Relaxed structures from a DFT study of Zn(C2H5)2 adsorbed on Mo(110) precovered with 10.7 F per nm²

They can include metastable forms and reference structures, such as a clean host or a free molecule. Learned potentials proposed many of the starting structures, and made any amorphous part.

A slab (C4F12H10Mo64Zn), relaxed in rev-vdW-DF2 with the first 32 atoms held:
91
Lattice="10.9074 0 0 -3.6358 10.2836 0 0 0 25" pbc="T T F"
Mo 0 0 6
Mo 2.727 0 6
Mo 5.454 0 6
Mo 8.181 0 6
Mo -0.909 2.571 6
Mo 1.818 2.571 6
Mo 4.545 2.571 6
Mo 7.272 2.571 6
Mo -1.818 5.142 6
Mo 0.909 5.142 6
Mo 3.636 5.142 6
Mo 6.363 5.142 6
Mo -2.727 7.713 6
Mo 0 7.713 6
Mo 2.727 7.713 6
Mo 5.454 7.713 6
Mo 0.909 1.285 8.226
Mo 3.636 1.285 8.226
Mo 6.363 1.285 8.226
Mo 9.089 1.285 8.226
Mo 0 3.856 8.226
Mo 2.727 3.856 8.226
Mo 5.454 3.856 8.226
Mo 8.181 3.856 8.226
Mo -0.909 6.427 8.226
Mo 1.818 6.427 8.226
Mo 4.545 6.427 8.226
Mo 7.272 6.427 8.226
Mo -1.818 8.998 8.226
Mo 0.909 8.998 8.226
Mo 3.636 8.998 8.226
Mo 6.363 8.998 8.226
Mo 2.745 0.003 10.444
Mo -1.812 5.138 10.414
Mo 0.927 5.145 10.446
Mo 3.662 5.132 10.425
Mo -3.629 10.279 10.412
Mo 1.844 10.274 10.426
Mo 8.2 0.001 10.488
Mo -0.896 2.56 10.502
Mo 1.818 2.56 10.495
Mo 4.542 2.587 10.466
Mo 7.276 2.57 10.494
Mo 6.381 5.142 10.491
Mo -2.712 7.699 10.499
Mo 0.003 7.702 10.495
Mo 2.725 7.727 10.465
Mo 5.46 7.713 10.492
Mo 3.772 1.123 12.612
Mo 6.312 1.348 12.62
Mo -0.083 3.855 12.578
Mo 1.957 6.263 12.618
Mo 4.499 6.49 12.621
Mo -1.901 8.995 12.573
Mo 9.304 1.123 12.662
Mo 1.004 1.182 12.687
Mo 5.388 3.768 12.703
Mo 2.749 3.912 12.682
Mo 8.188 3.894 12.67
Mo -0.809 6.325 12.694
Mo 7.489 6.268 12.667
Mo 3.572 8.909 12.697
Mo 0.928 9.048 12.675
Mo 6.369 9.025 12.657
F 7.641 0.487 14.035
F 1.237 3.111 14.041
F 5.824 5.638 14.044
F -0.588 8.259 14.045
F 6.775 3.025 14.123
F 9.432 2.988 14.115
F 7.609 8.107 14.11
F 4.949 8.162 14.123
F 2.472 0.96 14.278
F 3.995 3.616 14.315
F 0.659 6.101 14.266
F 2.179 8.724 14.299
H 10.633 0.572 15.128
H 4.986 1.117 15.244
C 10.373 0.593 16.212
C 5.212 0.98 16.322
H 9.359 1.025 16.274
H 6.23 0.559 16.37
H 0.557 9.355 16.537
H 6.671 9.822 16.523
H 0.503 2.441 16.688
H 5.244 1.99 16.759
Zn 2.339 0.733 16.935
C 4.177 0.075 16.995
C 0.497 1.387 17.016
H 0.202 1.4 18.08
H 0.804 10.214 18.057

A slab (C4F12H10Mo64Zn), relaxed in rev-vdW-DF2 with the first 32 atoms held:
91
Lattice="10.9074 0 0 -3.6358 10.2836 0 0 0 25" pbc="T T F"
Mo 0 0 6
Mo 2.727 0 6
Mo 5.454 0 6
Mo 8.181 0 6
Mo -0.909 2.571 6
Mo 1.818 2.571 6
Mo 4.545 2.571 6
Mo 7.272 2.571 6
Mo -1.818 5.142 6
Mo 0.909 5.142 6
Mo 3.636 5.142 6
Mo 6.363 5.142 6
Mo -2.727 7.713 6
Mo 0 7.713 6
Mo 2.727 7.713 6
Mo 5.454 7.713 6
Mo 0.909 1.285 8.226
Mo 3.636 1.285 8.226
Mo 6.363 1.285 8.226
Mo 9.089 1.285 8.226
Mo 0 3.856 8.226
Mo 2.727 3.856 8.226
Mo 5.454 3.856 8.226
Mo 8.181 3.856 8.226
Mo -0.909 6.427 8.226
Mo 1.818 6.427 8.226
Mo 4.545 6.427 8.226
Mo 7.272 6.427 8.226
Mo -1.818 8.998 8.226
Mo 0.909 8.998 8.226
Mo 3.636 8.998 8.226
Mo 6.363 8.998 8.226
Mo 8.156 0.016 10.41
Mo -0.903 2.564 10.437
Mo 1.817 2.572 10.435
Mo 7.261 2.569 10.44
Mo 0.902 5.121 10.406
Mo 6.352 5.132 10.444
Mo -0.013 7.696 10.439
Mo 5.444 7.715 10.433
Mo -0.911 10.273 10.425
Mo 4.565 2.559 10.544
Mo -1.811 5.132 10.474
Mo 3.658 5.137 10.538
Mo -2.703 7.685 10.504
Mo 2.742 7.706 10.539
Mo -3.598 10.263 10.461
Mo 1.828 10.271 10.545
Mo 6.277 9.056 12.492
Mo 0.916 1.254 12.594
Mo 3.584 1.296 12.615
Mo 9.115 1.335 12.565
Mo 2.652 3.868 12.64
Mo 8.227 3.886 12.564
Mo 1.713 6.437 12.63
Mo 7.201 6.451 12.599
Mo 0.811 9.052 12.635
Mo 0.105 3.784 12.701
Mo -0.755 6.385 12.661
Mo 6.573 1.339 12.785
Mo 5.622 3.854 12.793
Mo 4.726 6.41 12.785
Mo -1.71 9.004 12.754
Mo 3.835 9.033 12.769
F 7.406 8.131 14.011
F 3.64 2.812 14.13
F 2.776 5.427 14.11
F 8.355 5.469 14.072
F 1.811 7.952 14.098
F 4.383 0.193 14.187
F 1.522 0.131 14.292
F -0.989 7.679 14.302
F 3.283 10.254 14.335
F 6.196 2.582 14.392
F 5.314 5.135 14.387
F 4.374 7.72 14.351
H 0.353 5.09 14.581
Zn -0.862 2.452 14.76
C 0.033 4.235 15.233
H 5.513 10.267 15.181
H -0.864 4.655 15.723
C 9.338 0.883 15.781
H 2.002 3.41 15.79
H 8.363 1.22 16.165
C 1.152 3.937 16.24
H 0.428 0.297 16.487
H 1.537 4.871 16.681
C 10.35 0.574 16.887
H 0.78 3.313 17.065
H 6.354 10.001 17.483
H -0.422 1.417 17.579

A slab (C4F12H10Mo64Zn), relaxed in rev-vdW-DF2 with the first 32 atoms held:
91
Lattice="10.9074 0 0 -3.6358 10.2836 0 0 0 25" pbc="T T F"
Mo 0 0 6
Mo 2.727 0 6
Mo 5.454 0 6
Mo 8.181 0 6
Mo -0.909 2.571 6
Mo 1.818 2.571 6
Mo 4.545 2.571 6
Mo 7.272 2.571 6
Mo -1.818 5.142 6
Mo 0.909 5.142 6
Mo 3.636 5.142 6
Mo 6.363 5.142 6
Mo -2.727 7.713 6
Mo 0 7.713 6
Mo 2.727 7.713 6
Mo 5.454 7.713 6
Mo 0.909 1.285 8.226
Mo 3.636 1.285 8.226
Mo 6.363 1.285 8.226
Mo 9.089 1.285 8.226
Mo 0 3.856 8.226
Mo 2.727 3.856 8.226
Mo 5.454 3.856 8.226
Mo 8.181 3.856 8.226
Mo -0.909 6.427 8.226
Mo 1.818 6.427 8.226
Mo 4.545 6.427 8.226
Mo 7.272 6.427 8.226
Mo -1.818 8.998 8.226
Mo 0.909 8.998 8.226
Mo 3.636 8.998 8.226
Mo 6.363 8.998 8.226
Mo 0.004 0.01 10.438
Mo 2.745 0.018 10.439
Mo 5.469 0.001 10.422
Mo 4.572 2.575 10.438
Mo 3.634 5.148 10.409
Mo 6.365 5.138 10.44
Mo 0.914 5.159 10.437
Mo 9.079 5.159 10.423
Mo 4.553 10.277 10.448
Mo -0.88 2.544 10.513
Mo 7.299 2.545 10.495
Mo 1.819 2.56 10.472
Mo -2.704 7.689 10.527
Mo 0 7.71 10.518
Mo 2.736 7.714 10.493
Mo 5.471 7.701 10.495
Mo 5.318 3.867 12.536
Mo 6.388 1.258 12.616
Mo 2.769 3.781 12.605
Mo -0.122 3.914 12.6
Mo 8.143 3.888 12.593
Mo 1.903 6.28 12.606
Mo 3.547 8.962 12.638
Mo 6.31 8.991 12.581
Mo -1.86 9.085 12.63
Mo 9.252 1.139 12.727
Mo 3.728 1.21 12.658
Mo 4.589 6.368 12.696
Mo 0.923 9.088 12.674
Mo 1.133 1.182 12.821
Mo 7.385 6.224 12.792
Mo -0.828 6.255 12.804
F 6.616 3.059 14.009
F 9.368 3.075 14.082
F 1.176 3.311 14.096
F -0.547 8.331 14.062
F 4.896 8.285 14.094
F 7.636 8.41 14.087
F 7.708 0.686 14.177
F -0.285 0.865 14.342
F 5.984 6.01 14.326
F 0.718 6.2 14.334
F 2.203 8.794 14.292
F -2.138 6.114 14.411
C 2.897 1.386 14.765
Zn 3.292 5.352 14.895
H 2.973 2.454 15.03
H 1.872 1.105 15.086
H 4.942 0.843 15.414
H 0.128 9.813 15.613
C 3.891 0.616 15.656
H 3.735 0.929 16.704
H 1.492 3.578 16.783
C 3.206 4.949 16.817
H 3.974 4.183 17.013
H 1.053 5.268 17.067
C 1.817 4.506 17.277
H 3.53 5.874 17.32
H 1.807 4.319 18.364

A slab (C4F12H10Mo64Zn), relaxed in rev-vdW-DF2 with the first 32 atoms held:
91
Lattice="10.9074 0 0 -3.6358 10.2836 0 0 0 25" pbc="T T F"
Mo 0 0 6
Mo 2.727 0 6
Mo 5.454 0 6
Mo 8.181 0 6
Mo -0.909 2.571 6
Mo 1.818 2.571 6
Mo 4.545 2.571 6
Mo 7.272 2.571 6
Mo -1.818 5.142 6
Mo 0.909 5.142 6
Mo 3.636 5.142 6
Mo 6.363 5.142 6
Mo -2.727 7.713 6
Mo 0 7.713 6
Mo 2.727 7.713 6
Mo 5.454 7.713 6
Mo 0.909 1.285 8.226
Mo 3.636 1.285 8.226
Mo 6.363 1.285 8.226
Mo 9.089 1.285 8.226
Mo 0 3.856 8.226
Mo 2.727 3.856 8.226
Mo 5.454 3.856 8.226
Mo 8.181 3.856 8.226
Mo -0.909 6.427 8.226
Mo 1.818 6.427 8.226
Mo 4.545 6.427 8.226
Mo 7.272 6.427 8.226
Mo -1.818 8.998 8.226
Mo 0.909 8.998 8.226
Mo 3.636 8.998 8.226
Mo 6.363 8.998 8.226
Mo 0.016 0.016 10.435
Mo 2.755 0.011 10.428
Mo 8.188 0.006 10.43
Mo 1.821 2.567 10.434
Mo 4.57 2.576 10.444
Mo 3.632 5.144 10.421
Mo 6.367 5.141 10.441
Mo -1.823 5.155 10.427
Mo 1.819 10.281 10.447
Mo 7.297 2.544 10.51
Mo -0.889 2.565 10.512
Mo 0.915 5.171 10.457
Mo -2.701 7.691 10.513
Mo 0.009 7.7 10.53
Mo 2.732 7.713 10.514
Mo 5.48 7.698 10.492
Mo 5.313 3.854 12.549
Mo 3.689 1.235 12.616
Mo 2.759 3.751 12.594
Mo -0.058 3.886 12.591
Mo 8.169 3.894 12.589
Mo 3.579 9.014 12.598
Mo 6.289 8.982 12.582
Mo -1.871 9.05 12.603
Mo 1.04 1.167 12.66
Mo 6.446 1.221 12.682
Mo 1.953 6.269 12.709
Mo 4.605 6.319 12.704
Mo 9.185 1.105 12.758
Mo -0.86 6.25 12.782
Mo 7.396 6.25 12.784
Mo 0.945 9.18 12.764
F 6.648 3.126 14.014
F -0.581 8.136 13.987
F 1.245 3.119 14.07
F 9.422 3.081 14.06
F 2.212 8.201 14.131
F 4.872 8.284 14.081
F 7.63 8.392 14.08
F -0.232 0.842 14.291
F 7.803 0.852 14.308
F 0.632 5.961 14.324
F 6.012 6.034 14.335
F 8.746 6.059 14.409
C 4.14 0.362 14.696
H 3.431 1.26 14.681
Zn 3.46 5.094 14.895
H -0.147 9.846 15.078
H 5.772 1.581 15.547
C 5.221 0.651 15.734
H 2.313 10.113 15.797
H 2.588 2.592 16.601
H 4.753 0.743 16.73
C 3.465 4.594 16.798
H 1.4 3.864 16.916
H 4.49 4.257 17.018
C 2.423 3.533 17.148
H 3.296 5.529 17.355
H 2.455 3.291 18.224

A slab (C4F12H10Mo64Zn), relaxed in rev-vdW-DF2 with the first 32 atoms held:
91
Lattice="10.9074 0 0 -3.6358 10.2836 0 0 0 25" pbc="T T F"
Mo 0 0 6
Mo 2.727 0 6
Mo 5.454 0 6
Mo 8.181 0 6
Mo -0.909 2.571 6
Mo 1.818 2.571 6
Mo 4.545 2.571 6
Mo 7.272 2.571 6
Mo -1.818 5.142 6
Mo 0.909 5.142 6
Mo 3.636 5.142 6
Mo 6.363 5.142 6
Mo -2.727 7.713 6
Mo 0 7.713 6
Mo 2.727 7.713 6
Mo 5.454 7.713 6
Mo 0.909 1.285 8.226
Mo 3.636 1.285 8.226
Mo 6.363 1.285 8.226
Mo 9.089 1.285 8.226
Mo 0 3.856 8.226
Mo 2.727 3.856 8.226
Mo 5.454 3.856 8.226
Mo 8.181 3.856 8.226
Mo -0.909 6.427 8.226
Mo 1.818 6.427 8.226
Mo 4.545 6.427 8.226
Mo 7.272 6.427 8.226
Mo -1.818 8.998 8.226
Mo 0.909 8.998 8.226
Mo 3.636 8.998 8.226
Mo 6.363 8.998 8.226
Mo 0.879 5.152 10.436
Mo 6.337 5.169 10.438
Mo -2.705 7.7 10.412
Mo 2.733 7.697 10.444
Mo 1.813 10.27 10.449
Mo 7.274 10.268 10.409
Mo 8.174 0.001 10.469
Mo 1.819 2.549 10.494
Mo -0.896 2.563 10.471
Mo 4.553 2.57 10.484
Mo 7.259 2.557 10.467
Mo 3.65 5.115 10.455
Mo 9.089 5.124 10.474
Mo 0 7.71 10.514
Mo 5.454 7.699 10.466
Mo -0.888 10.272 10.528
Mo 2.624 3.911 12.546
Mo 8.094 3.861 12.505
Mo 6.51 8.985 12.511
Mo 9.229 1.202 12.649
Mo 6.327 1.339 12.624
Mo 1.945 6.402 12.584
Mo 3.638 9.046 12.639
Mo 3.751 1.192 12.7
Mo 0.775 1.341 12.697
Mo 5.572 3.932 12.682
Mo -0.986 6.448 12.694
Mo 7.371 6.435 12.708
Mo 4.551 6.475 12.695
Mo -1.863 8.998 12.654
Mo 0.139 3.937 12.768
Mo 1.105 8.973 12.774
F 1.993 0.337 14.075
F 7.57 0.401 14.068
F 3.46 2.788 14.096
F 9.072 2.869 14.067
F -0.82 8.021 14.174
F 0.74 2.649 14.329
F 6.13 2.647 14.272
F 4.886 5.112 14.26
F -0.409 5.243 14.307
F 1.638 7.506 14.297
F 4.378 7.917 14.263
F 4.51 0.034 14.356
H 7.514 5.091 14.566
Zn 7.303 8.04 14.952
C 7.595 6.001 15.212
H 10.007 0.885 15.453
H 8.648 6.01 15.531
H 5.62 6.123 16.231
C 9.866 0.237 16.335
H 5.202 10.136 16.305
C 6.65 5.792 16.415
C 7.267 9.41 16.385
H -2.615 9.812 16.392
H 6.599 4.723 16.678
H 9.95 0.898 17.215
H 7.032 6.334 17.292
H 7.139 8.79 17.289

A slab (F12Mo64), relaxed in rev-vdW-DF2 with the first 32 atoms held:
76
Lattice="10.9074 0 0 -3.6358 10.2836 0 0 0 25" pbc="T T F"
Mo 0 0 6
Mo 2.727 0 6
Mo 5.454 0 6
Mo 8.181 0 6
Mo -0.909 2.571 6
Mo 1.818 2.571 6
Mo 4.545 2.571 6
Mo 7.272 2.571 6
Mo -1.818 5.142 6
Mo 0.909 5.142 6
Mo 3.636 5.142 6
Mo 6.363 5.142 6
Mo -2.727 7.713 6
Mo 0 7.713 6
Mo 2.727 7.713 6
Mo 5.454 7.713 6
Mo 0.909 1.285 8.226
Mo 3.636 1.285 8.226
Mo 6.363 1.285 8.226
Mo 9.089 1.285 8.226
Mo 0 3.856 8.226
Mo 2.727 3.856 8.226
Mo 5.454 3.856 8.226
Mo 8.181 3.856 8.226
Mo -0.909 6.427 8.226
Mo 1.818 6.427 8.226
Mo 4.545 6.427 8.226
Mo 7.272 6.427 8.226
Mo -1.818 8.998 8.226
Mo 0.909 8.998 8.226
Mo 3.636 8.998 8.226
Mo 6.363 8.998 8.226
Mo 8.162 0.016 10.413
Mo -0.907 2.562 10.422
Mo 1.819 2.553 10.42
Mo 7.256 2.571 10.44
Mo 0.907 5.122 10.413
Mo 6.347 5.136 10.435
Mo -0.007 7.687 10.445
Mo 5.442 7.724 10.427
Mo -0.909 10.27 10.436
Mo 9.075 5.141 10.464
Mo -2.7 7.694 10.506
Mo 2.752 7.697 10.54
Mo -3.596 10.267 10.457
Mo 1.837 10.27 10.541
Mo 4.554 2.559 10.563
Mo 3.65 5.137 10.561
Mo 9.12 1.355 12.518
Mo 0.075 3.776 12.533
Mo 6.294 9.073 12.506
Mo 0.882 1.244 12.605
Mo 3.585 1.3 12.604
Mo 8.235 3.888 12.57
Mo 7.205 6.466 12.601
Mo 0.854 9.021 12.613
Mo 2.589 3.812 12.705
Mo -0.748 6.346 12.71
Mo 1.692 6.401 12.688
Mo -1.686 9.002 12.748
Mo 6.55 1.349 12.809
Mo 5.625 3.884 12.755
Mo 4.74 6.428 12.768
Mo 3.872 9.056 12.799
F 7.431 8.139 14.006
F 4.672 0.276 14.068
F 8.397 5.495 14.061
F 1.835 7.955 14.107
F 3.414 2.676 14.213
F 2.604 5.319 14.195
F 1.579 0.164 14.273
F -0.957 7.698 14.294
F 4.362 7.7 14.348
F 7.196 0.076 14.375
F 6.088 2.61 14.37
F 5.174 5.103 14.353
